Relaxed point defects in SnCa2Se4Pb (Imm2)

Each is one defect in a periodic cell, named by the atoms that it adds and removes. Nearby atoms may have rearranged, and its site needn't be the most stable one. Unless it was free, the lattice is the bulk crystal's, which may come from another functional.

Ca in place of one Se atom (Ca17Pb8Se31Sn8, charge -1, atomic moments summing to 0.5 μB), loosely relaxed in r2SCAN+rVV10:
64
Lattice="12.0028 0 0 3.0007 3.0003 -12.0075 6.0014 12.0012 0" pbc="T T T"
Pb 9.02 12.092 -10.91
Ca 12.071 3.026 -10.586
Ca 6.003 9.028 -10.584
Se 18.04 12.031 -10.581
Ca 6.003 3.045 -10.511
Se 9.047 3.046 -10.506
Se 5.981 6.021 -10.489
Se 11.989 6.048 -10.546
Pb 14.989 5.97 -10.525
Se 15.005 9.021 -10.543
Ca 12.026 9.057 -10.513
Se 3.029 3.016 -10.38
Pb 8.98 6.038 -10.424
Pb 15.063 12.029 -10.437
Se 12.046 12.052 -10.442
Se 9.076 9.149 -10.116
Se 12.003 3.071 -7.66
Se 6.091 9.049 -7.749
Sn 2.981 2.99 -7.588
Se 6.022 3.06 -7.603
Ca 12.002 6.049 -7.561
Se 12.083 9.045 -7.602
Ca 18.04 12.066 -7.625
Sn 9.003 3.046 -7.531
Ca 5.992 6.075 -7.531
Sn 14.904 9.024 -7.532
Ca 11.955 12.056 -7.503
Se 8.998 6.037 -7.406
Se 14.987 6.06 -7.433
Sn 8.876 9.165 -7.371
Se 14.98 12.04 -7.419
Se 8.994 12.053 -7.283
Se 17.912 12.21 -4.753
Se 5.956 6.087 -4.616
Se 11.97 6.076 -4.596
Pb 5.575 9.439 -4.648
Se 11.945 12.051 -4.551
Pb 5.962 3.083 -4.55
Pb 12.01 3.094 -4.517
Ca 9.015 6.002 -4.506
Ca 14.972 6.022 -4.512
Se 14.73 9.038 -4.5
Pb 11.791 9.078 -4.533
Ca 14.942 12.085 -4.464
Se 9 3.056 -4.433
Ca 8.884 12.071 -4.354
Se 3.002 3.052 -4.316
Se 8.696 9.019 -4.042
Ca 6.659 7.66 -2.386
Sn 5.942 10.759 -1.724
Se 6.151 2.869 -1.57
Se 14.884 6.04 -1.551
Ca 9.122 3.003 -1.494
Se 12.042 3.104 -1.508
Sn 11.978 5.938 -1.488
Se 8.977 6.091 -1.459
Ca 15.025 9.015 -1.533
Se 12.154 9.062 -1.519
Se 15.407 11.926 -1.522
Sn 12.07 11.998 -1.485
Ca 3.006 3.004 -1.427
Se 9.308 12.065 -1.423
Ca 9.408 9.193 -1.25
Sn 5.535 5.417 -0.769

Ca in place of one Se atom (Ca17Pb8Se31Sn8, charge -3, atomic moments summing to 0.6 μB), loosely relaxed in r2SCAN+rVV10:
64
Lattice="12.0028 0 0 3.0007 3.0003 -12.0075 6.0014 12.0012 0" pbc="T T T"
Se 9.136 9.094 -10.999
Ca 6.191 9.03 -10.668
Se 6.129 5.984 -10.586
Ca 12.1 9.004 -10.605
Se 3.14 3.009 -10.477
Ca 6.144 3.015 -10.544
Ca 12.134 3.006 -10.535
Se 9.145 3.073 -10.464
Se 12.121 5.989 -10.523
Se 12.164 12.029 -10.463
Se 18.153 12.051 -10.547
Pb 15.141 6.014 -10.439
Se 15.191 9.011 -10.445
Pb 9.148 11.954 -10.429
Pb 15.175 12.018 -10.431
Pb 9.153 6.218 -10.225
Se 9.595 8.346 -7.839
Sn 6.918 9.01 -7.652
Se 6.044 3.01 -7.634
Se 12.081 2.963 -7.614
Ca 6.194 5.905 -7.601
Sn 9.159 2.775 -7.523
Sn 3.182 2.9 -7.487
Ca 12.058 5.931 -7.515
Sn 12.012 9.125 -7.512
Ca 18.288 12.057 -7.49
Se 15.14 6.062 -7.426
Ca 15.279 8.883 -7.447
Ca 12.223 12.176 -7.436
Se 9.105 5.384 -7.321
Se 15.285 11.686 -7.321
Se 9.262 12.187 -7.32
Se 6.149 5.99 -4.748
Pb 6.328 9.03 -4.743
Pb 12.149 9.096 -4.574
Pb 12.153 3.029 -4.492
Pb 6.178 3.083 -4.464
Se 12.151 6.029 -4.536
Ca 15.175 6.028 -4.515
Ca 9.138 6.098 -4.519
Se 15.205 8.989 -4.472
Se 18.207 12.054 -4.486
Se 3.175 3.02 -4.406
Se 9.18 2.97 -4.378
Ca 9.202 11.972 -4.436
Ca 15.213 11.972 -4.432
Se 12.216 12.081 -4.443
Se 9.212 9.037 -4.226
Se 15.13 6.034 -1.575
Sn 6.153 6.087 -1.646
Ca 3.167 3.028 -1.497
Ca 9.142 3.025 -1.477
Se 6.156 3.093 -1.46
Se 12.152 3.097 -1.491
Se 9.165 6.015 -1.529
Sn 12.15 6.04 -1.524
Ca 15.182 9.036 -1.514
Sn 6.18 11.975 -1.468
Se 9.159 12.041 -1.464
Se 15.159 12.02 -1.474
Ca 9.166 9.04 -1.399
Se 6.159 9.133 -1.388
Se 12.184 9.079 -1.351
Sn 12.173 12.025 -1.441

Ca in place of one Se atom (Ca17Pb8Se31Sn8, charge -5, atomic moments summing to 0.5 μB), loosely relaxed in r2SCAN+rVV10:
64
Lattice="12.0028 0 0 3.0007 3.0003 -12.0075 6.0014 12.0012 0" pbc="T T T"
Se 9.143 9.189 -10.924
Ca 6.173 9.041 -10.665
Ca 6.12 3.062 -10.566
Se 6.071 5.987 -10.604
Se 15.201 9.042 -10.561
Ca 12.098 9.056 -10.562
Se 18.137 12.078 -10.563
Ca 12.085 3.044 -10.53
Se 3.098 3.065 -10.495
Se 9.116 3.106 -10.473
Se 12.065 6.008 -10.536
Se 12.142 12.103 -10.513
Pb 15.101 6.069 -10.414
Pb 9.143 12.032 -10.441
Pb 15.146 12.063 -10.439
Pb 9.142 6.47 -9.867
Se 5.951 2.966 -7.672
Se 10.052 8.184 -7.667
Sn 6.73 8.897 -7.708
Sn 9.114 2.684 -7.571
Se 12.01 2.93 -7.624
Ca 6.132 5.844 -7.573
Sn 12.44 9.157 -7.595
Sn 3.134 2.861 -7.505
Ca 12.014 6.021 -7.497
Ca 18.246 11.971 -7.517
Ca 12.212 12.131 -7.462
Se 15.132 5.973 -7.416
Ca 15.478 8.815 -7.445
Se 15.255 11.641 -7.313
Se 9.228 12.106 -7.343
Se 8.98 5.254 -7.236
Pb 6.359 8.97 -4.817
Se 6.13 5.951 -4.685
Pb 12.263 9.033 -4.709
Se 12.145 5.974 -4.551
Ca 9.16 6.176 -4.555
Pb 12.131 3.004 -4.522
Ca 15.155 6.018 -4.521
Ca 9.207 11.966 -4.46
Se 18.206 12.021 -4.504
Se 12.214 12.053 -4.45
Se 9.183 2.933 -4.35
Se 3.17 3.008 -4.406
Pb 6.189 3.052 -4.448
Se 15.271 8.973 -4.424
Ca 15.21 11.949 -4.444
Se 9.263 9.074 -4.235
Se 15.13 6.042 -1.58
Sn 6.159 6.079 -1.606
Ca 3.162 3.047 -1.488
Ca 9.117 3.048 -1.467
Se 6.141 3.147 -1.477
Se 12.136 3.134 -1.498
Se 9.152 6.039 -1.528
Sn 12.15 6.059 -1.499
Ca 15.18 9.045 -1.513
Se 15.148 12.032 -1.475
Sn 18.167 11.982 -1.489
Se 9.147 12.067 -1.489
Ca 9.168 9.067 -1.419
Se 12.18 9.14 -1.35
Se 6.159 9.175 -1.395
Sn 12.163 12.04 -1.435

Pb in place of one Se atom (Ca16Pb9Se31Sn8, charge -2), loosely relaxed in r2SCAN+rVV10:
64
Lattice="12.0028 0 0 3.0007 3.0003 -12.0075 6.0014 12.0012 0" pbc="T T T"
Ca 6.007 9.014 -10.599
Ca 12.001 9.015 -10.56
Pb 9.003 11.997 -10.589
Se 3.006 3.015 -10.451
Ca 5.999 2.985 -10.54
Se 9.01 3.002 -10.473
Ca 12.014 2.987 -10.549
Se 6.003 5.992 -10.526
Pb 9.003 6.016 -10.52
Se 12.004 5.999 -10.516
Pb 15.004 6 -10.521
Se 9.013 8.983 -10.498
Se 14.997 8.999 -10.523
Se 12.038 11.999 -10.471
Pb 15.008 11.999 -10.494
Se 17.972 12.011 -10.494
Se 5.998 9.005 -7.719
Se 5.998 3.005 -7.609
Se 11.997 3 -7.616
Se 12 9.002 -7.624
Sn 3.005 2.965 -7.52
Sn 9.009 3.01 -7.518
Ca 6.002 6.023 -7.547
Ca 12.003 6.005 -7.537
Sn 8.98 9.045 -7.511
Sn 15.022 9.006 -7.502
Ca 11.995 12.001 -7.514
Ca 18.021 11.985 -7.525
Se 9.004 6.005 -7.417
Se 15.005 6.003 -7.42
Se 15.009 12.008 -7.395
Se 9.008 12.007 -7.303
Se 6.004 5.985 -4.613
Se 12.002 6 -4.598
Se 12.017 12.003 -4.555
Se 18.001 12.023 -4.57
Pb 6.003 3.012 -4.499
Pb 12.008 2.994 -4.499
Ca 8.997 6.009 -4.47
Ca 15.014 6.008 -4.476
Pb 6.011 9 -4.466
Se 9.041 8.992 -4.468
Pb 12 8.995 -4.53
Se 14.982 9.003 -4.502
Ca 15.017 11.996 -4.452
Se 3.006 3.009 -4.415
Se 9.008 3.002 -4.436
Ca 8.999 11.997 -4.413
Se 6.018 2.924 -1.501
Ca 3.002 3.005 -1.485
Ca 9.004 3.004 -1.488
Se 11.986 3.077 -1.506
Se 9.05 5.975 -1.502
Sn 11.982 5.97 -1.498
Se 14.977 5.969 -1.524
Sn 5.996 6.117 -1.491
Pb 5.994 9.005 -1.52
Ca 9.089 9.001 -1.475
Se 12.001 9.003 -1.503
Ca 14.914 9.007 -1.491
Sn 18.026 11.88 -1.489
Se 9.034 12.042 -1.47
Sn 12.034 12.032 -1.492
Se 14.958 12.032 -1.492

Sn in place of one Se atom (Ca16Pb8Se31Sn9, charge -2), loosely relaxed in r2SCAN+rVV10:
64
Lattice="12.0028 0 0 3.0007 3.0003 -12.0075 6.0014 12.0012 0" pbc="T T T"
Ca 6.007 9.012 -10.595
Ca 12.001 9.015 -10.559
Pb 9.003 11.998 -10.62
Se 3.006 3.01 -10.458
Ca 6 2.986 -10.54
Se 9.01 3.005 -10.474
Ca 12.013 2.987 -10.549
Se 6.003 5.992 -10.525
Pb 9.002 6.021 -10.524
Se 12.004 5.999 -10.517
Pb 15.004 5.997 -10.526
Se 9.013 8.989 -10.503
Se 14.998 8.998 -10.521
Se 12.036 12 -10.475
Pb 15.008 11.999 -10.498
Se 17.974 12.01 -10.496
Se 5.999 9.006 -7.712
Se 5.999 3.006 -7.609
Se 11.998 2.998 -7.616
Se 12.001 9.002 -7.623
Sn 3.005 2.961 -7.525
Sn 9.009 3.011 -7.518
Ca 6.002 6.026 -7.542
Ca 12.003 6.004 -7.536
Sn 8.977 9.048 -7.513
Sn 15.026 9.004 -7.501
Ca 11.994 12 -7.515
Ca 18.022 11.982 -7.524
Se 9.004 6.004 -7.416
Se 15.005 6 -7.421
Se 15.01 12.006 -7.396
Se 9.008 12.006 -7.31
Se 6.004 5.99 -4.605
Se 12.002 5.999 -4.596
Se 12.017 12.005 -4.555
Se 18.001 12.018 -4.565
Pb 6.003 3.015 -4.495
Pb 12.008 2.991 -4.495
Ca 8.997 6.009 -4.47
Ca 15.013 6.008 -4.478
Se 9.038 8.993 -4.467
Pb 11.999 8.997 -4.527
Se 14.982 9.003 -4.498
Ca 15.015 11.996 -4.453
Se 3.006 3.009 -4.417
Se 9.008 3.002 -4.436
Pb 6.009 9 -4.428
Ca 9.001 11.997 -4.417
Se 6.014 2.921 -1.501
Ca 3.001 3.004 -1.485
Ca 9.004 3.004 -1.488
Se 11.989 3.081 -1.505
Se 9.05 5.98 -1.502
Sn 11.986 5.971 -1.498
Se 14.982 5.972 -1.524
Sn 5.996 6.153 -1.493
Sn 5.997 9.005 -1.518
Ca 9.087 9.003 -1.476
Se 12.003 9.004 -1.503
Ca 14.918 9.005 -1.491
Sn 18.024 11.845 -1.493
Se 9.028 12.038 -1.472
Sn 12.029 12.033 -1.493
Se 14.958 12.028 -1.493
